Relaxed structures from a DFT study of interstitial O in amorphous InGaZnO4 (cooled at 3 K/ps)

They can include metastable forms and reference structures, such as a clean host or a free molecule. Learned potentials proposed many of the starting structures, and made any amorphous part.

A periodic cell (24 Ga, 24 In, 97 O and 24 Zn atoms), relaxed in r2SCAN:
169
Lattice="12.8569 0 0 0 12.8569 0 0 0 12.8569" pbc="T T T"
Ga 2.456 1.209 0.16
Ga 9.619 7.413 0.215
In 8.07 2.849 0.257
O 9.727 9.206 0.347
Zn 2.419 11.152 0.338
O 1.137 12.66 0.412
Zn 10.182 0.037 0.734
O 6.457 4.406 0.687
O 6.587 9.241 0.725
In 5.497 0.546 0.908
Ga 4.677 4.024 0.922
Zn 12.829 6.979 0.859
O 3.854 7.088 0.888
O 4.114 2.188 1.016
O 10.965 6.404 0.98
O 8.007 6.807 1.022
Zn 4.328 8.966 0.978
Zn 0.286 3.696 1.15
O 0.162 8.876 1.086
O 1.082 5.471 1.377
Zn 7.425 10.974 1.356
O 1.429 2.188 1.514
In 11.129 10.15 1.567
O 7.139 1.584 1.684
O 9.294 3.853 1.67
O 9.174 11.643 1.861
O 2.831 10.188 2.015
O 11.362 0.829 2.092
Ga 6.795 8.04 2.202
O 5.842 11.795 2.207
Zn 10.508 2.507 2.421
In 7.817 5.13 2.414
In 0.532 0.319 2.458
O 4.018 4.498 2.559
Ga 11.001 5.495 2.622
O 11.875 3.872 2.847
O 5.04 8.698 2.824
O 12.81 11.092 2.771
In 2.966 2.6 2.92
In 1.226 9.207 2.897
O 2.816 0.331 3.007
In 4.176 6.644 3.013
O 6.32 6.437 3.132
Ga 1.249 5.753 3.158
O 8.079 8.878 3.22
In 4.42 10.799 3.263
Ga 7.392 2.051 3.408
O 12.404 6.494 3.523
O 2.208 7.308 3.467
O 10.857 9.37 3.495
Zn 9.562 12.655 3.471
O 9.503 6.001 3.605
O 9.173 1.735 3.797
O 7.055 3.794 3.861
Zn 9.708 7.953 3.944
O 1.72 4.162 4.002
O 0.734 1.415 4.429
O 6.348 1.054 4.546
Ga 7.711 9.977 4.597
In 11.894 10.663 4.726
Zn 12.827 3.587 4.775
O 8.39 11.67 4.814
O 3.737 2.331 4.919
Zn 6.183 5.187 4.902
O 5.908 10.487 4.9
O 10.949 12.543 4.876
In 2.54 0.301 5.06
O 0.622 9.177 5.054
O 3.332 10.99 5.123
O 4.289 5.789 5.158
Zn 3.083 4.227 5.418
Zn 9.584 2.507 5.488
In 12.608 7.155 5.539
O 0.724 11.873 5.501
Ga 12.357 0.662 5.621
Zn 9.504 5.79 5.646
Ga 5.422 2.174 5.67
O 11.602 2.458 5.791
O 10.546 7.442 5.784
In 6.616 12.236 5.912
O 0.215 5.195 6.107
O 7.504 6.204 6.109
O 8.255 9.041 6.085
Ga 1.661 10.451 6.202
Ga 4.558 9.93 6.274
O 5.285 8.19 6.419
O 5.829 3.772 6.459
O 9.342 4.108 6.481
Zn 9.671 12.142 6.451
Ga 4.379 6.598 6.823
Ga 7.064 7.848 6.842
O 11.032 10.596 6.821
Zn 10.033 8.913 7.032
O 2.898 9.31 6.951
O 2.788 0.429 7.099
O 5.808 0.976 7.076
O 9.408 1.256 7.055
O 2.868 3.846 7.285
O 12.082 0.332 7.484
O 0.327 7.953 7.496
O 5.321 11.092 7.484
O 8.005 11.831 7.541
In 7.598 4.585 7.577
O 2.771 6.541 7.671
Zn 2.158 2.065 7.853
In 11.21 2.249 7.852
In 1.187 4.964 7.956
O 5.541 5.951 8.135
Ga 2.1 8.141 8.134
O 1.008 10.866 8.092
Zn 4.776 3.59 8.153
Ga 12.08 11.453 8.161
In 7.75 0.99 8.322
O 0.392 2.834 8.412
In 4.399 0.087 8.461
O 0.176 6.89 8.538
O 7.275 8.391 8.601
O 7.18 2.927 8.754
O 10.083 8.409 8.874
In 6.952 10.578 8.919
O 8.681 5.682 8.985
O 3.806 2.096 9.099
Ga 8.631 7.425 9.467
O 6.239 12.646 9.605
O 10.542 2.914 9.713
Zn 11.54 7.464 9.677
O 2.322 8.926 9.732
Ga 2.006 10.734 9.659
O 11.564 11.264 9.889
O 3.507 11.749 9.948
Ga 5.192 6.121 9.954
O 5.107 4.269 10.129
O 1.505 4.6 10.101
O 8.766 0.511 10.162
Zn 9.81 4.689 10.275
O 11.49 5.66 10.345
In 0.201 2.715 10.542
O 5.577 9.87 10.46
Zn 6.785 3.323 10.565
O 8.299 10.32 10.61
In 3.274 3.404 10.703
O 3.683 6.827 10.726
Zn 3.998 8.714 10.736
Ga 10.162 1.486 10.845
O 11.952 1.022 10.871
Ga 7.208 0.226 11.133
O 6.387 6.942 11.06
In 10.289 9.989 11.087
Ga 0.197 5.45 11.241
O 11.748 8.533 11.246
O 8.89 7.512 11.327
O 1.996 1.926 11.386
O 1.259 10.688 11.381
Ga 4.71 11.371 11.438
O 8.301 4.247 11.483
In 7.135 8.89 11.627
In 12.678 12.144 11.608
O 6.594 1.83 11.831
Zn 0.63 8.889 11.849
O 1.164 6.875 11.975
O 12.608 3.922 12.18
Zn 7.285 5.76 12.261
O 3.773 9.941 12.285
O 6.407 11.938 12.337
Ga 2.947 6.303 12.387
O 3.459 4.526 12.466
O 9.611 1.538 12.574
O 11.101 11.402 12.669
O 3.794 12.671 12.669

A periodic cell (24 Ga, 24 In, 97 O and 24 Zn atoms), relaxed in HSE06:
169
Lattice="12.8569 0 0 0 12.8569 0 0 0 12.8569" pbc="T T T"
Ga 2.452 1.217 0.165
Ga 9.623 7.412 0.218
In 8.048 2.84 0.252
O 9.77 9.197 0.351
Zn 2.432 11.17 0.354
O 1.136 12.668 0.409
O 6.447 4.409 0.684
O 6.61 9.236 0.716
Zn 10.194 0.042 0.751
Zn 12.834 6.975 0.85
In 5.477 0.541 0.926
Ga 4.673 4.019 0.919
O 3.849 7.09 0.878
O 4.107 2.187 1.027
O 10.967 6.408 0.991
O 8.015 6.807 1.023
Zn 4.326 8.963 0.97
Zn 0.275 3.698 1.149
O 0.177 8.872 1.093
O 1.061 5.468 1.393
Zn 7.413 10.987 1.355
O 1.427 2.196 1.51
In 11.155 10.147 1.567
O 7.104 1.591 1.685
O 9.249 3.823 1.668
O 9.162 11.659 1.864
O 2.838 10.188 2.029
O 11.382 0.854 2.081
Ga 6.807 8.04 2.196
O 5.812 11.784 2.204
Zn 10.494 2.514 2.437
In 7.814 5.128 2.402
In 0.531 0.329 2.455
O 3.998 4.503 2.543
Ga 11.022 5.521 2.64
O 5.049 8.692 2.811
O 12.821 11.092 2.768
In 2.954 2.607 2.917
O 11.855 3.886 2.857
In 1.238 9.204 2.896
O 2.772 0.364 3.013
In 4.181 6.639 2.991
O 6.317 6.436 3.107
Ga 1.257 5.753 3.164
O 8.066 8.88 3.237
In 4.436 10.756 3.276
Ga 7.39 2.062 3.403
O 2.223 7.305 3.442
O 12.419 6.5 3.546
O 10.856 9.394 3.488
Zn 9.533 12.645 3.491
O 9.503 6.012 3.586
O 9.164 1.732 3.805
O 7.042 3.802 3.843
Zn 9.713 7.968 3.933
O 1.718 4.163 4.008
O 0.716 1.408 4.444
O 6.374 1.06 4.562
Ga 7.702 9.966 4.621
In 11.905 10.665 4.716
Zn 12.822 3.586 4.788
O 8.381 11.656 4.839
O 3.75 2.331 4.901
Zn 6.186 5.19 4.9
O 5.909 10.493 4.915
O 10.949 12.527 4.875
O 0.622 9.17 5.04
In 2.525 0.303 5.055
O 3.339 10.991 5.113
O 4.295 5.797 5.153
Zn 3.103 4.223 5.408
Zn 9.592 2.487 5.513
O 0.725 11.864 5.499
Ga 12.344 0.653 5.623
Zn 9.474 5.802 5.622
In 12.6 7.149 5.555
Ga 5.424 2.167 5.67
O 11.604 2.45 5.825
O 10.549 7.441 5.769
In 6.618 12.237 5.924
O 0.218 5.2 6.121
O 7.487 6.21 6.122
O 8.245 9.024 6.096
Ga 1.661 10.446 6.185
Ga 4.557 9.941 6.285
O 9.303 4.117 6.44
O 5.278 8.201 6.429
O 5.824 3.765 6.459
Zn 9.672 12.126 6.463
Ga 4.377 6.605 6.815
O 11.039 10.587 6.821
Ga 7.048 7.847 6.865
O 2.893 9.313 6.935
Zn 10.031 8.904 7.029
O 2.809 0.439 7.08
O 5.812 0.97 7.075
O 9.422 1.24 7.078
O 2.859 3.849 7.277
O 12.088 0.308 7.483
O 0.337 7.921 7.51
O 5.323 11.094 7.493
In 7.602 4.578 7.567
O 7.994 11.832 7.554
O 2.771 6.55 7.662
Zn 2.166 2.065 7.856
In 11.234 2.205 7.878
In 1.198 4.966 7.953
Zn 4.766 3.597 8.145
O 5.535 5.973 8.13
Ga 2.108 8.15 8.122
O 1.012 10.859 8.093
Ga 12.085 11.432 8.166
In 7.757 0.988 8.327
O 0.396 2.813 8.439
In 4.403 0.093 8.458
O 0.173 6.881 8.522
O 7.275 8.4 8.613
O 7.196 2.923 8.74
O 10.076 8.367 8.855
In 6.956 10.587 8.936
O 8.656 5.674 8.99
O 3.806 2.098 9.098
Ga 8.624 7.417 9.472
O 6.237 12.652 9.603
O 10.533 2.89 9.705
Zn 11.536 7.454 9.68
O 2.344 8.938 9.712
Ga 2.013 10.74 9.657
Ga 5.199 6.127 9.947
O 11.558 11.271 9.893
O 3.515 11.755 9.943
O 5.101 4.277 10.107
O 1.516 4.597 10.084
O 8.753 0.516 10.168
Zn 9.81 4.676 10.262
O 11.49 5.657 10.362
Zn 6.791 3.337 10.545
O 5.592 9.883 10.473
In 0.221 2.692 10.554
O 8.313 10.294 10.612
In 3.279 3.411 10.693
O 3.702 6.844 10.726
Zn 4.004 8.734 10.73
O 11.95 1.021 10.894
Ga 10.156 1.479 10.854
Ga 7.189 0.256 11.131
O 6.394 6.941 11.055
In 10.297 9.998 11.105
Ga 0.208 5.436 11.223
O 11.755 8.556 11.222
O 8.889 7.508 11.334
O 2.016 1.938 11.389
O 1.255 10.697 11.368
Ga 4.711 11.382 11.44
O 8.299 4.241 11.486
In 7.139 8.881 11.621
In 12.676 12.14 11.613
O 6.584 1.854 11.818
Zn 0.628 8.893 11.852
O 1.168 6.858 11.972
O 12.632 3.911 12.163
Zn 7.292 5.758 12.261
O 3.776 9.956 12.286
O 6.391 11.968 12.334
O 3.476 4.53 12.448
Ga 2.959 6.304 12.37
O 9.581 1.52 12.57
O 11.113 11.401 12.681
O 3.79 12.682 12.675

A periodic cell (24 Ga, 24 In, 96 O and 24 Zn atoms), relaxed in r2SCAN:
168
Lattice="12.8569 0 0 0 12.8569 0 0 0 12.8569" pbc="T T T"
Ga 2.443 1.234 0.167
In 8.058 2.846 0.245
Ga 9.638 7.378 0.242
O 9.825 9.162 0.289
Zn 2.42 11.165 0.35
O 1.138 12.681 0.423
Zn 10.179 0.02 0.728
O 6.469 4.407 0.668
O 6.619 9.234 0.72
Zn 0.004 6.979 0.845
In 5.464 0.536 0.933
Ga 4.69 4.022 0.921
O 3.866 7.088 0.884
O 4.093 2.191 1.022
O 10.996 6.406 1.037
O 8.025 6.799 1.039
Zn 4.331 8.967 0.972
Zn 0.272 3.755 1.11
O 0.173 8.878 1.076
Zn 7.404 10.989 1.339
O 1.395 2.233 1.503
O 1.059 5.496 1.464
In 11.148 10.148 1.562
O 7.112 1.577 1.676
O 9.261 3.812 1.67
O 9.163 11.628 1.852
O 2.824 10.183 2.024
O 11.353 0.828 2.088
Ga 6.805 8.028 2.199
O 5.813 11.774 2.21
Zn 10.508 2.514 2.427
In 7.831 5.119 2.422
In 0.521 0.331 2.459
O 4.019 4.496 2.556
Ga 11.062 5.543 2.709
O 5.05 8.686 2.811
O 12.819 11.083 2.788
In 2.93 2.626 2.92
O 11.869 3.884 2.867
In 1.215 9.203 2.92
O 2.773 0.354 2.999
In 4.171 6.638 3.005
O 6.317 6.422 3.124
Ga 1.229 5.792 3.245
O 8.076 8.854 3.244
In 4.416 10.754 3.283
Ga 7.389 2.047 3.397
O 2.224 7.337 3.478
O 10.85 9.377 3.485
Zn 9.539 12.639 3.468
O 9.508 6.002 3.622
O 12.405 6.503 3.694
O 9.166 1.723 3.798
O 7.043 3.786 3.864
Zn 9.721 7.955 3.958
O 1.719 4.186 4.057
O 0.721 1.422 4.441
O 6.355 1.04 4.541
Ga 7.677 9.954 4.611
In 11.879 10.655 4.735
Zn 12.826 3.573 4.786
O 8.374 11.647 4.815
O 3.738 2.314 4.904
Zn 6.172 5.196 4.897
O 5.878 10.474 4.913
O 10.935 12.539 4.873
In 2.525 0.291 5.057
O 0.581 9.154 5.12
O 3.301 10.955 5.142
O 4.276 5.797 5.175
Zn 3.122 4.201 5.439
Zn 9.573 2.508 5.486
O 0.71 11.87 5.509
Ga 12.343 0.656 5.622
Ga 5.426 2.167 5.65
Zn 9.488 5.806 5.66
O 11.589 2.456 5.796
In 12.58 7.176 5.77
O 10.504 7.474 5.825
In 6.6 12.22 5.914
O 7.49 6.213 6.102
O 8.178 9.053 6.131
O 0.171 5.168 6.206
Ga 1.626 10.435 6.226
Ga 4.509 9.912 6.309
O 5.817 3.768 6.446
O 5.246 8.189 6.449
Zn 9.655 12.156 6.447
O 9.33 4.112 6.475
O 11.009 10.609 6.829
Ga 4.339 6.595 6.851
Ga 7.016 7.823 6.897
Zn 9.945 8.966 7.038
O 2.833 9.264 6.984
O 2.79 0.403 7.097
O 5.797 0.97 7.07
O 9.404 1.265 7.065
O 2.906 3.803 7.301
O 12.076 0.336 7.488
O 5.309 11.072 7.498
O 7.995 11.834 7.544
In 7.588 4.6 7.563
O 2.742 6.525 7.724
O 0.217 7.625 7.845
Zn 2.171 2.031 7.876
In 11.22 2.257 7.855
In 1.227 4.919 7.959
O 5.581 6.015 8.127
O 0.975 10.842 8.108
Zn 4.837 3.491 8.171
Ga 1.96 8.113 8.156
Ga 12.059 11.462 8.169
In 7.734 0.997 8.313
O 0.414 2.806 8.437
In 4.4 0.053 8.46
O 7.303 8.38 8.642
O 7.127 2.938 8.725
O 8.719 5.699 8.944
O 10.113 8.457 8.876
In 6.973 10.571 8.936
O 3.817 2.053 9.128
Zn 11.794 7.599 9.344
Ga 8.707 7.432 9.471
O 6.242 12.638 9.61
O 10.577 2.941 9.723
Ga 1.992 10.719 9.669
O 2.29 8.908 9.755
Ga 5.212 6.131 9.944
O 11.55 11.297 9.899
O 3.503 11.724 9.946
O 11.681 5.724 9.972
O 5.123 4.277 10.102
O 1.557 4.64 10.067
O 8.753 0.554 10.151
Zn 9.913 4.759 10.191
O 5.59 9.872 10.471
In 0.184 2.759 10.557
Zn 6.838 3.374 10.553
O 8.336 10.272 10.614
In 3.299 3.405 10.697
O 3.7 6.838 10.707
Zn 3.995 8.731 10.713
O 11.947 1.062 10.922
Ga 10.154 1.51 10.852
In 10.347 9.915 11.048
Ga 7.196 0.264 11.134
Ga 0.219 5.538 11.131
O 6.383 6.928 11.093
O 11.858 8.484 11.067
O 8.917 7.427 11.342
O 1.975 1.979 11.406
O 1.258 10.716 11.395
Ga 4.713 11.374 11.441
O 8.385 4.255 11.451
In 7.151 8.86 11.618
In 12.672 12.166 11.616
O 6.588 1.875 11.802
Zn 0.656 8.898 11.844
O 1.197 6.876 11.984
O 12.569 4.059 12.128
Zn 7.35 5.751 12.241
O 3.774 9.945 12.287
O 6.406 11.966 12.342
Ga 2.989 6.311 12.365
O 3.474 4.528 12.461
O 9.585 1.515 12.573
O 11.114 11.388 12.67
O 3.782 12.682 12.658

A periodic cell (24 Ga, 24 In, 96 O and 24 Zn atoms), relaxed in HSE06:
168
Lattice="12.8569 0 0 0 12.8569 0 0 0 12.8569" pbc="T T T"
Ga 2.443 1.239 0.172
In 8.043 2.841 0.241
Ga 9.641 7.379 0.246
O 9.868 9.154 0.294
Zn 2.429 11.181 0.363
O 1.135 12.689 0.417
Zn 10.188 0.026 0.746
O 6.462 4.41 0.667
O 6.642 9.23 0.715
Zn 0.007 6.978 0.835
Ga 4.689 4.017 0.919
O 3.857 7.09 0.876
In 5.447 0.531 0.953
O 4.092 2.191 1.032
O 10.999 6.409 1.044
O 8.033 6.8 1.043
Zn 4.321 8.964 0.967
Zn 0.266 3.755 1.111
O 0.193 8.874 1.082
Zn 7.395 10.998 1.345
O 1.4 2.24 1.499
O 1.034 5.492 1.479
In 11.183 10.142 1.556
O 7.08 1.588 1.677
O 9.224 3.79 1.673
O 9.146 11.65 1.856
O 2.833 10.186 2.038
O 11.376 0.853 2.073
Ga 6.814 8.03 2.198
O 5.786 11.765 2.208
Zn 10.496 2.518 2.441
In 7.825 5.119 2.413
In 0.519 0.34 2.455
O 3.997 4.502 2.54
Ga 11.075 5.56 2.72
O 5.056 8.682 2.799
O 12.833 11.083 2.783
In 2.923 2.631 2.917
O 11.851 3.892 2.879
In 1.23 9.203 2.918
O 2.738 0.382 3.006
In 4.175 6.633 2.985
O 6.311 6.423 3.102
Ga 1.233 5.791 3.252
O 8.061 8.855 3.267
In 4.43 10.72 3.296
Ga 7.39 2.06 3.392
O 2.234 7.332 3.454
O 10.854 9.398 3.471
Zn 9.506 12.625 3.492
O 9.508 6.014 3.601
O 12.416 6.497 3.72
O 9.159 1.719 3.807
O 7.03 3.796 3.847
Zn 9.728 7.971 3.943
O 1.714 4.186 4.067
O 0.705 1.411 4.452
O 6.383 1.046 4.557
Ga 7.664 9.937 4.644
In 11.89 10.655 4.723
Zn 12.818 3.573 4.798
O 8.366 11.627 4.845
O 3.754 2.314 4.883
Zn 6.172 5.201 4.899
O 5.876 10.483 4.928
O 10.935 12.523 4.87
In 2.509 0.29 5.051
O 0.585 9.153 5.099
O 3.306 10.953 5.133
O 4.278 5.805 5.173
Zn 3.145 4.195 5.426
Zn 9.586 2.487 5.51
O 0.711 11.862 5.508
Ga 12.332 0.644 5.623
Ga 5.431 2.16 5.649
Zn 9.459 5.821 5.632
O 11.598 2.446 5.832
In 12.57 7.174 5.784
O 10.505 7.476 5.806
In 6.604 12.221 5.926
O 7.472 6.214 6.12
O 0.168 5.178 6.237
O 8.159 9.033 6.153
Ga 1.625 10.428 6.211
Ga 4.504 9.924 6.321
O 5.818 3.76 6.448
O 9.302 4.122 6.43
O 5.231 8.2 6.452
Zn 9.659 12.138 6.461
Ga 4.319 6.61 6.843
O 11.014 10.599 6.827
Ga 6.988 7.813 6.927
Zn 9.941 8.954 7.035
O 2.827 9.271 6.977
O 2.817 0.409 7.076
O 5.804 0.965 7.069
O 9.417 1.251 7.088
O 2.907 3.795 7.289
O 12.077 0.309 7.485
In 7.604 4.587 7.549
O 5.312 11.075 7.506
O 7.985 11.834 7.558
O 2.713 6.534 7.702
O 0.198 7.686 7.824
Zn 2.187 2.022 7.88
In 11.246 2.209 7.881
In 1.246 4.894 7.953
O 5.561 6.054 8.121
Ga 1.945 8.125 8.145
O 0.983 10.85 8.109
Zn 4.839 3.491 8.165
Ga 12.063 11.438 8.173
In 7.743 0.992 8.319
In 4.409 0.054 8.456
O 0.425 2.776 8.465
O 7.148 2.934 8.711
O 7.295 8.386 8.66
O 10.098 8.424 8.862
O 8.697 5.691 8.951
In 6.976 10.577 8.951
O 3.824 2.052 9.129
Zn 11.782 7.591 9.338
Ga 8.693 7.424 9.48
O 6.244 12.644 9.606
O 10.571 2.918 9.713
O 2.3 8.919 9.738
Ga 1.999 10.727 9.667
Ga 5.218 6.141 9.936
O 11.543 11.296 9.902
O 3.512 11.731 9.943
O 1.573 4.635 10.048
O 11.691 5.721 9.975
O 5.123 4.287 10.077
O 8.742 0.561 10.159
Zn 9.916 4.745 10.174
Zn 6.849 3.388 10.533
O 5.601 9.886 10.483
In 0.208 2.728 10.572
O 8.345 10.248 10.618
In 3.311 3.41 10.687
O 3.718 6.856 10.709
Zn 3.996 8.753 10.703
O 11.946 1.055 10.932
Ga 10.149 1.506 10.861
O 11.86 8.504 11.049
Ga 7.178 0.29 11.132
Ga 0.235 5.517 11.114
O 6.392 6.928 11.087
In 10.35 9.918 11.061
O 2.001 1.991 11.409
O 8.915 7.428 11.351
O 1.253 10.725 11.383
Ga 4.712 11.384 11.446
O 8.386 4.253 11.456
In 7.149 8.854 11.615
In 12.666 12.158 11.62
O 6.586 1.9 11.789
Zn 0.655 8.899 11.834
O 1.2 6.856 11.977
O 12.594 4.041 12.11
Zn 7.358 5.751 12.243
Ga 3 6.311 12.349
O 3.775 9.958 12.288
O 6.386 11.996 12.337
O 3.497 4.533 12.441
O 9.565 1.506 12.572
O 11.122 11.388 12.682
O 3.778 12.692 12.669

A periodic cell (24 Ga, 24 In, 97 O and 24 Zn atoms, charge -1, net moment 1 μB), relaxed in r2SCAN:
169
Lattice="12.8569 0 0 0 12.8569 0 0 0 12.8569" pbc="T T T"
Ga 2.463 1.229 0.172
In 7.989 2.848 0.248
Ga 9.656 7.369 0.246
O 9.856 9.153 0.279
Zn 2.388 11.111 0.324
O 1.174 12.69 0.434
Zn 10.22 0.001 0.708
O 6.455 4.426 0.678
O 6.654 9.231 0.729
Zn 0.031 7.013 0.789
In 5.446 0.527 0.932
Ga 4.676 4.024 0.898
O 3.863 7.071 0.87
O 4.08 2.194 1.01
O 11.018 6.404 1.043
Zn 4.333 8.947 0.969
Zn 0.274 3.756 1.109
O 8.046 6.794 1.053
O 0.148 8.849 1.194
Zn 7.405 11.003 1.321
O 1.399 2.244 1.512
O 1.032 5.507 1.464
In 11.225 10.117 1.536
O 9.242 3.783 1.648
O 7.026 1.625 1.698
O 9.157 11.633 1.831
O 11.37 0.857 2.043
O 2.823 10.171 2.025
Ga 6.821 8.022 2.201
O 5.811 11.774 2.213
In 0.531 0.338 2.441
Zn 10.501 2.513 2.406
In 7.852 5.117 2.43
O 4.013 4.49 2.539
Ga 11.104 5.558 2.718
O 5.058 8.674 2.796
O 12.821 11.114 2.791
In 2.938 2.622 2.923
O 11.863 3.878 2.872
In 1.231 9.187 2.949
O 2.788 0.368 3.019
In 4.193 6.625 3.007
O 6.332 6.411 3.126
Ga 1.252 5.795 3.239
O 8.074 8.816 3.285
In 4.408 10.752 3.274
Ga 7.376 2.054 3.407
O 2.256 7.322 3.495
O 10.823 9.399 3.476
Zn 9.49 12.596 3.457
O 9.536 5.981 3.631
O 9.155 1.695 3.774
O 12.432 6.471 3.751
O 7.101 3.797 3.907
Zn 9.741 7.945 3.956
O 1.733 4.188 4.063
O 0.724 1.442 4.429
O 6.376 1.039 4.57
Ga 7.643 9.892 4.659
In 11.877 10.656 4.712
Zn 12.832 3.58 4.778
O 8.351 11.597 4.819
O 3.763 2.298 4.907
Zn 6.188 5.201 4.927
O 5.856 10.463 4.903
O 10.909 12.539 4.857
In 2.53 0.315 5.08
O 0.58 9.155 5.102
O 3.292 10.97 5.131
O 4.296 5.79 5.165
Zn 9.553 2.49 5.447
Zn 3.136 4.182 5.441
O 0.693 11.886 5.486
Ga 12.314 0.669 5.561
Ga 5.441 2.166 5.678
Zn 9.503 5.786 5.673
O 11.574 2.447 5.765
In 12.588 7.14 5.811
O 10.507 7.464 5.822
In 6.573 12.196 5.921
O 7.527 6.173 6.128
O 8.104 8.998 6.191
Ga 1.618 10.436 6.2
O 0.164 5.115 6.266
Ga 4.499 9.912 6.312
O 5.211 8.181 6.397
Zn 9.611 12.123 6.409
O 5.883 3.753 6.477
O 9.425 4.072 6.524
Ga 4.254 6.606 6.841
O 10.961 10.618 6.802
O 9.416 1.231 7.038
Ga 6.93 7.738 6.983
Zn 9.898 8.947 7.021
O 2.83 9.268 6.971
O 2.729 0.323 7.143
O 5.789 0.955 7.08
O 3.075 3.913 7.303
O 12.203 0.371 7.487
O 5.309 11.076 7.491
O 7.987 11.816 7.533
In 7.633 4.56 7.574
O 2.658 6.575 7.72
In 11.108 2.372 7.814
O 0.146 7.739 7.817
In 1.319 4.741 7.942
O 0.915 10.733 8.03
Zn 1.247 1.029 8.091
Zn 4.782 3.439 8.14
O 5.611 6.191 8.084
Ga 12.039 11.42 8.124
Ga 1.895 8.181 8.155
In 7.736 0.961 8.315
In 4.388 0.102 8.5
O 0.308 2.729 8.482
O 7.29 8.382 8.693
O 7.278 2.915 8.756
O 8.719 5.706 8.949
O 10.1 8.457 8.857
In 6.976 10.572 8.947
O 4.061 2.022 9.263
Zn 11.75 7.557 9.314
Ga 8.711 7.44 9.487
O 6.271 12.611 9.627
O 10.522 2.92 9.739
Ga 1.896 10.923 9.69
O 2.188 9.009 9.763
O 1.144 12.788 9.771
Ga 5.23 6.204 9.904
O 11.542 11.343 9.865
O 3.587 11.647 9.938
O 5.146 4.358 10.023
O 11.655 5.705 9.978
O 8.771 0.497 10.119
O 1.55 4.58 10.054
Zn 9.884 4.748 10.217
Zn 6.779 3.368 10.531
O 5.615 9.869 10.48
In 0.163 2.695 10.613
In 3.337 3.38 10.643
O 3.696 6.914 10.647
O 8.37 10.244 10.621
Zn 3.949 8.823 10.65
Ga 10.083 1.513 10.893
O 11.863 8.466 11.035
Ga 0.223 5.498 11.098
O 6.36 6.94 11.133
In 10.389 9.943 11.077
Ga 7.23 0.279 11.152
O 11.834 1.161 11.268
O 1.989 2.019 11.441
O 8.919 7.371 11.356
O 8.357 4.239 11.454
Zn 0.803 8.791 11.456
O 1.258 10.655 11.485
Ga 4.752 11.376 11.459
In 7.162 8.854 11.622
In 12.734 12.213 11.578
O 6.537 1.878 11.785
O 1.217 6.849 11.934
O 12.563 4.063 12.136
Zn 7.359 5.753 12.237
Ga 3.037 6.325 12.302
O 3.814 9.942 12.297
O 3.516 4.542 12.395
O 6.44 11.969 12.359
O 9.34 1.364 12.557
O 3.796 12.672 12.646
O 11.17 11.38 12.651
